Relaxed structures from a DFT study of an O vacancy near the interface of amorphous HfO2 on amorphous InGaZnO4

They can include metastable forms and reference structures, such as a clean host or a free molecule. Learned potentials proposed many of the starting structures, and made any amorphous part.

A periodic cell (Ga40Hf80In40O319Zn40, charge +1, net moment 1 μB), relaxed in HSE06:
519
Lattice="11 11 0 -11 11 0 0 0 26.3517" pbc="T T T"
O 7.943 12.085 0.048
O -4.925 8.4 0.108
O 6.062 8.492 0.076
O -3.075 12.108 0.06
In -9.264 9.3 0.255
In 1.707 9.366 0.289
O 4.377 5.885 0.439
O 4.387 16.691 0.439
O -5.785 11.066 0.48
O 5.163 11.199 0.539
Ga 0.82 4.344 0.722
O -7.536 8.277 0.659
O 3.441 8.37 0.687
Ga 0.801 15.345 0.74
O -0.672 16.591 0.825
In -1.391 2.098 0.945
O -0.656 5.598 0.863
Zn -5.772 12.994 1.029
In -1.399 13.098 0.991
Zn 5.245 13.119 1.089
O 0.227 18.941 1.105
O 0.175 7.992 1.161
Zn 7.004 7.543 1.526
O -3.363 9.805 1.524
O 7.682 9.809 1.479
Zn -4.045 7.45 1.587
O -3.79 16.472 1.554
O -3.819 5.395 1.702
In 4.863 9.636 1.83
O 1.831 5.429 1.922
In -6.141 9.569 1.852
In -1.315 9.567 1.902
O -10.231 10.271 1.856
O 0.75 10.328 1.886
In -9.108 12.018 1.94
In -1.275 20.561 1.871
O 0.78 2.848 1.991
In 1.9 12.091 1.971
O 0.684 13.839 1.992
O 1.825 16.368 1.987
Zn -3.721 11.602 2.119
Zn 7.298 11.62 2.06
Ga -2.005 5.484 2.223
In 3.615 6.694 2.231
O -7.358 13.132 2.215
Ga -2.014 16.524 2.218
In 3.635 17.61 2.157
O -2.246 7.438 2.311
O 3.646 13.228 2.264
O -2.201 18.476 2.271
O -4.407 13.407 2.447
O 6.638 13.433 2.443
Ga 0.637 6.791 2.496
Ga 0.68 17.794 2.487
O -1.753 3.638 2.639
O 9.306 11.795 2.633
O 5.396 7.798 2.706
O -1.732 11.811 2.653
O -1.815 14.674 2.651
Zn -4.825 15.253 2.659
Zn 2.918 3.798 2.782
O -5.659 7.736 2.769
O -7.776 10.44 2.838
O 3.227 10.5 2.847
Zn 2.988 14.857 2.974
Zn 6.214 15.231 3.01
O 1.964 7.869 3.13
O 2.031 18.823 3.132
O 4.52 4.902 3.318
O -5.146 10.835 3.436
O 5.876 10.866 3.401
O 4.53 15.993 3.533
O -0.559 5.919 3.62
Ga -9.336 9.61 3.599
Ga 1.645 9.674 3.562
O -0.53 16.938 3.599
Zn -6.747 11.948 3.736
Zn 4.279 11.985 3.748
In 0.111 3.852 3.805
In 0.084 14.865 3.808
O -0.736 9.296 3.946
Zn -2.91 13.507 3.927
Zn 8.18 13.466 3.924
O -0.631 20.268 3.915
O -9.764 11.602 4.093
O 1.213 11.665 4.085
O -3.289 16.954 4.409
O 2.023 4.07 4.491
In -1.961 7.609 4.498
In -1.851 18.601 4.488
O -3.391 5.944 4.569
In 5.877 7.204 4.626
In 10.212 11.341 4.591
In -0.829 11.396 4.586
O 1.975 15.05 4.614
In -5.258 7.091 4.711
O 3.758 6.893 4.806
O 7.33 8.664 4.949
Ga -4.203 10.349 4.912
Ga 6.856 10.394 4.855
O -3.804 8.6 5.003
O -0.831 2.597 5.138
O 6.769 14.259 5.102
O 3.675 17.873 5.109
O -2.855 11.648 5.225
O 8.195 11.681 5.218
O -0.867 13.657 5.164
O -4.228 14.212 5.21
In 3.744 4.859 5.354
O 2.095 9.493 5.401
O -7.241 12.688 5.428
O 3.749 12.779 5.424
O -8.889 9.465 5.458
In 3.554 15.872 5.669
Ga -3.701 15.835 5.834
Ga -3.792 4.799 5.968
Ga 3.063 8.055 6.015
In -8.96 11.619 6.091
In 2.023 11.67 6.068
O 5.696 5.7 6.182
Zn -5.594 13.157 6.193
Zn 5.438 13.172 6.158
Ga -7.954 8.107 6.261
O 5.997 11.13 6.324
O -5.413 5.587 6.41
O -1.089 7.516 6.399
O -0.019 10.793 6.437
O -4.997 11.091 6.427
O -1.057 18.509 6.415
O -0.015 21.733 6.486
O 4.761 8.572 6.645
Zn 0.407 8.822 6.59
Zn 0.392 19.802 6.745
Ga -0.415 2.999 6.889
O -6.259 8.588 6.895
Ga -0.431 14.082 6.918
O 0.062 4.74 7.144
Ga -3.243 11.976 7.085
Ga 7.754 11.966 7.09
O 1.832 7.409 7.19
O 3.348 4.434 7.315
O 0.149 15.784 7.264
O -2.62 15.877 7.302
O -2.7 4.885 7.443
Ga -1.243 6.038 7.427
Ga 4.9 10.196 7.494
Ga -1.196 17.055 7.485
O 1.818 18.507 7.463
O 0.969 1.922 7.555
Zn 5.707 7.095 7.553
Ga -6.107 10.25 7.639
O 0.989 12.98 7.562
Zn 1.755 5.552 7.695
Zn -5.374 7.056 7.721
O 3.191 10.868 7.71
O -1.819 13.132 7.741
O 3.161 15.492 7.725
O -1.808 2.154 7.79
O -7.843 10.846 7.782
O 6.512 13.211 7.809
O -4.538 13.165 7.883
O 8.5 10.533 7.958
O -2.499 10.575 8.014
Zn 1.654 16.741 8.241
In -0.569 11.398 8.389
In 10.383 11.359 8.423
O 7.255 7.303 8.627
O 0.665 9.572 8.652
Zn 2.296 13.803 8.669
O -3.816 7.433 8.758
O 0.666 20.596 8.869
In -3.194 3.444 9.04
Ga 4.248 4.586 8.951
O 4.521 6.521 8.959
O 5.852 10.399 9.025
In -3.263 14.468 8.972
Zn 1.978 2.307 9.09
O -0.719 6.562 9.146
In 7.652 9.202 9.248
Ga 2.38 10.162 9.226
O -5.262 10.596 9.241
O -0.524 17.629 9.189
O -6.43 6.547 9.279
In -3.382 9.338 9.335
Ga -8.603 10.127 9.322
Ga 4.282 15.63 9.357
Zn 5.636 12.37 9.522
O 4.06 13.736 9.504
Zn -5.441 12.617 9.597
O -7.191 13.835 9.557
O -4.965 15.529 9.614
O 2.377 5.505 9.663
Ga -0.103 8.249 9.664
O -1.507 15.03 9.811
O 3.649 9.021 9.914
O 6.131 15.538 10.011
Ga 0 19.278 9.98
Ga 3.212 7.212 10.124
O -7.311 9.072 10.085
O 2.512 16.566 10.183
O -8.891 11.631 10.316
In 6.256 6.534 10.377
O -1.597 8.894 10.443
O 1.966 11.46 10.379
O 10.055 11.637 10.411
O -0.826 11.862 10.398
O -1.79 3.99 10.505
In -4.645 6.623 10.533
O 7.309 12.974 10.504
O -1.673 19.743 10.509
O 1.577 14.126 10.603
Ga -1.328 16.677 10.573
Ga 3.266 18.281 10.562
Ga -1.392 5.752 10.665
O 1.386 7.835 10.684
O -3.553 13.086 10.719
O 1.067 3.002 10.812
O 6.534 8.719 11.036
In -0.376 13.861 11.046
Ga 1.627 4.709 11.115
Ga 4.966 9.806 11.097
Ga -5.982 10.102 11.119
O 1.452 18.9 11.064
O -4.389 9.017 11.19
O 4.875 11.641 11.193
O -6.08 12.056 11.407
In 3.247 12.888 11.381
O -2.898 17.12 11.385
O -2.809 6.455 11.546
O 4.415 6.743 11.572
Zn -10.403 11.465 11.565
In -7.857 13.151 11.573
O -0.042 16.047 11.734
O 0.067 5.466 11.819
Zn 0.651 11.187 11.77
In 8.484 11.702 11.751
Ga 1.884 15.665 11.758
O -6.356 6.79 11.953
In -2.336 11.849 11.99
Zn 6.593 14.047 11.953
O 3.129 4.205 12.1
O 3.603 14.949 12.103
In -0.733 3.404 12.259
Zn -4.766 13.435 12.255
In -2.551 8.407 12.367
In -2.602 19.149 12.357
Ga 1.156 8.032 12.481
O 4.358 9.428 12.815
O -6.716 9.647 12.753
O -0.419 12.68 12.794
O 0.916 20.96 12.81
Ga 3.661 5.738 12.9
O -1.763 10.165 12.921
Ga 4.584 16.203 12.937
O -0.641 1.472 12.967
O 1.253 9.759 12.981
O 8.635 10.076 12.995
Ga 1.07 19.11 12.955
O 7.081 12.5 13.111
O -0.671 18.38 13.084
O 2.033 6.603 13.188
O 2.398 12.208 13.168
O -8.753 12.322 13.214
O 6.266 15.433 13.23
O -4.963 14.983 13.346
Zn -3.566 16.384 13.31
O -0.449 7.69 13.44
O -3.903 12.062 13.354
O 1.959 17.397 13.354
Zn -5.633 8.272 13.482
O 7.017 7.235 13.579
Zn -8.189 10.446 13.645
O 1.15 14.902 13.592
Zn 5.382 8.113 13.659
O 0.823 3.842 13.843
O -1.667 4.697 13.827
Zn -3.299 5.842 13.794
O -3.861 7.666 13.756
Zn 3.046 10.412 13.768
Zn 10.268 10.393 13.837
Hf -0.104 16.565 13.841
O -1.899 15.61 13.95
Hf 0.239 5.793 14.148
Zn -0.434 9.712 14.162
Hf 1.057 13.1 14.372
Hf 0.941 1.991 14.592
O 4.336 5.672 14.557
O 4.302 16.351 14.742
O 1.525 19.355 14.87
Hf 6.736 12.093 14.988
O -6.381 7.994 15.294
Hf -4.178 11.899 15.273
Hf -5.605 15.09 15.289
Hf 2.932 17.887 15.309
O 0.222 11.017 15.415
O -10.838 11.073 15.409
O 4.967 13.193 15.364
O 4.648 8.05 15.463
O -5.948 13.114 15.472
Hf 5.763 15.092 15.517
O -8.207 10.637 15.561
O -0.547 13.584 15.567
O 7.493 13.829 15.649
O -0.807 2.494 15.655
O 1.658 6.063 15.718
O 2.816 10.543 15.688
O 8.226 10.996 15.66
O -3.72 5.407 15.813
O -0.871 5.993 15.848
O -2.665 10.72 15.79
O -0.592 16.836 15.766
O 5.479 10.7 15.883
Hf -1.935 4.216 16.041
O -5.558 10.583 15.967
O 2.283 13.25 16.033
O -3.045 13.381 15.964
Hf -1.898 15.119 15.977
O -4.01 16.063 15.968
O 2.228 2.274 16.084
O 2.012 16.377 16.24
Hf 3.582 6.535 16.354
Hf -1.354 11.975 16.527
Hf 1.308 20.647 16.622
O 3.961 4.511 16.735
Hf -7.056 11.847 16.733
Hf 9.628 11.847 16.658
Hf 3.965 11.98 16.707
Hf -5.237 8.736 16.795
Hf 5.787 8.934 16.853
Hf 1.29 9.899 16.906
O -3.479 7.935 17.012
O 7.516 8 16.951
O -0.257 8.326 17.086
O -0.278 19.143 17.147
O 2.405 18.888 17.204
O 2.433 8.116 17.29
O 0.111 4.243 17.389
Hf 0.461 6.427 17.357
O 5.482 15.287 17.435
Hf 0.586 17.321 17.428
O 0.042 15.193 17.493
Hf 2.074 3.557 17.643
Hf 1.953 14.563 17.585
O 4.931 7.225 17.821
O -2.335 15.733 17.834
O -2.483 4.568 17.926
O -5.923 7.2 17.922
O -0.385 10.731 17.894
Hf -3.883 16.987 17.887
O -0.415 21.534 17.861
O -8.485 10.68 18.019
Hf -4.122 5.965 18.102
O -5.247 12.256 18.053
O 5.659 12.294 18.072
Hf -1.984 8.734 18.192
O 2.54 10.842 18.156
Hf -1.92 19.74 18.199
O -1.616 1.916 18.339
O -1.634 12.952 18.294
O 3.483 13.403 18.339
O 2.144 5.538 18.402
O -7.513 13.234 18.359
O 8.04 10.463 18.526
O -5.865 9.684 18.576
O -2.999 10.416 18.587
O 5.17 9.672 18.659
O -5.022 15.729 18.769
O 2.201 16.254 18.761
O 1.098 2.382 18.979
O 1.075 13.389 19.027
Hf -7.42 8.352 19.055
Hf 3.505 8.416 19.131
Hf -0.859 3.703 19.192
O -2.779 7.125 19.23
Hf -5.706 13.951 19.215
Hf 5.287 14.173 19.182
Hf -0.947 14.697 19.231
O -2.798 18.151 19.206
O -0.328 6.111 19.258
O -0.358 17.04 19.281
O -4.983 5.178 19.737
O 1.511 8.058 19.684
Hf -1.324 11.422 19.691
Hf 9.717 11.388 19.734
O 1.637 18.818 19.737
Hf -4.676 11.098 19.755
Hf 6.289 11.228 19.753
Hf -8.46 11.856 19.781
Hf 2.532 12.062 19.822
O -1.042 9.14 19.981
O -1.021 20.046 19.992
O 6.883 13.395 20.158
O -4.111 13.339 20.253
Hf 1.535 6.054 20.365
O 3.741 6.86 20.352
O -6.431 12.181 20.447
O -2.367 15.666 20.36
O -2.181 4.617 20.47
O -7.989 9.88 20.516
O -10.361 11.135 20.529
O 4.542 12.299 20.456
Hf 1.394 16.816 20.477
O 3.115 9.894 20.602
O 0.6 11.234 20.627
O -6.717 7.493 20.667
O -1.266 13.194 20.743
O -1.149 2.196 20.767
O 0.563 4.241 20.751
O 4.221 14.826 20.81
Hf -1.686 6.519 20.909
O 8.105 11.149 20.938
O -6.603 14.812 20.86
O 0.328 15.167 20.931
Hf -1.724 17.524 20.882
O -2.887 11.116 20.967
Hf 0.792 20.125 21.075
Hf 0.696 9.226 21.157
O -4.98 9.799 21.436
O 5.97 9.881 21.47
O -8.635 13.039 21.49
O 2.274 13.1 21.583
Hf 4.738 16.668 21.614
Hf -3.372 3.514 21.683
O 0.165 7.104 21.713
Hf -3.379 14.546 21.71
O 0.13 18.044 21.772
Hf 0.491 2.478 21.881
Hf 4.462 5.625 21.9
O -2.974 7.755 21.874
O -2.977 18.782 21.85
Hf 0.343 13.327 21.957
O -4.533 16.265 22.088
O 2.583 16.95 22.059
O 2.362 5.793 22.197
O -4.41 5.172 22.282
Hf -6.793 9.179 22.259
Hf 4.147 9.426 22.386
Hf -3.053 9.691 22.383
Hf 7.939 9.734 22.38
Hf -6.787 13.26 22.392
Hf 4.172 13.401 22.387
O 2.094 8.723 22.624
O -0.878 9.557 22.613
O 2.113 19.697 22.6
O -0.886 20.588 22.553
O -2.005 5.564 22.829
O -6.888 11.17 22.849
O -2.134 16.459 22.752
O 4.957 7.466 22.948
O 4.043 11.331 22.942
O 6.221 13.439 22.88
O -4.746 13.495 22.946
O -5.872 7.363 23.08
O -2.216 2.867 23.228
O -2.104 13.8 23.155
O 4.203 15.318 23.242
O 4.099 4.216 23.34
O 0.587 0.894 23.429
Hf 1.482 7.011 23.517
O 0.587 11.849 23.5
Hf -3.764 17.709 23.474
Hf 1.555 17.983 23.491
O 0.46 3.48 23.589
Hf -3.721 6.696 23.56
O 0.472 14.443 23.615
O -2.464 11.088 24.01
O 8.522 11.077 24.008
O 7.201 8.745 24.058
O -3.738 8.758 24.109
O -7.737 13.004 24.317
Hf -1.297 15.415 24.321
Hf -1.31 4.428 24.37
Hf -0.584 10.429 24.438
Hf 10.439 10.441 24.353
O 3.293 13.201 24.396
O -6.999 9.227 24.481
Hf -3.51 12.903 24.486
Hf 7.373 12.998 24.55
O 0.078 6.058 24.637
O 3.965 9.381 24.562
O 6.141 11.34 24.622
O -4.86 11.355 24.604
O 0.076 17.037 24.555
O 2.939 6.447 24.738
O 2.954 17.348 24.742
O 5.835 5.941 24.8
O -5.083 5.857 24.898
O 0.612 8.669 24.942
Hf -6.86 11.192 24.9
O 0.638 19.633 24.884
Hf 1.225 2.039 25.006
Hf 4.155 11.354 25.005
Hf 1.193 13.077 25.057
O -2.493 17.384 25.116
O -2.488 6.364 25.218
Hf 3.95 15.344 25.209
Hf 3.938 4.468 25.315
Hf -6.384 7.407 25.317
Hf 4.575 7.53 25.336
O -2.88 14.663 25.367
O -2.822 3.651 25.522
Hf -3.734 10.027 25.807
Hf 7.337 10.04 25.752
O 5.526 14.103 25.792
Hf -0.85 18.279 25.84
O -1.678 20.238 25.845
O -0.154 0.768 25.922
O -0.293 3.3 25.947
Hf -0.87 7.295 25.903
O -1.712 9.262 25.915
O 2.229 3.704 26.029
O -0.184 11.772 25.965
O -5.584 14.269 25.966
O -0.351 14.302 25.95
O 2.187 14.725 26.039
O -8.594 11.335 26.137
Zn -4.201 15.832 26.131
O 2.38 11.438 26.176
Zn -4.225 4.772 26.274
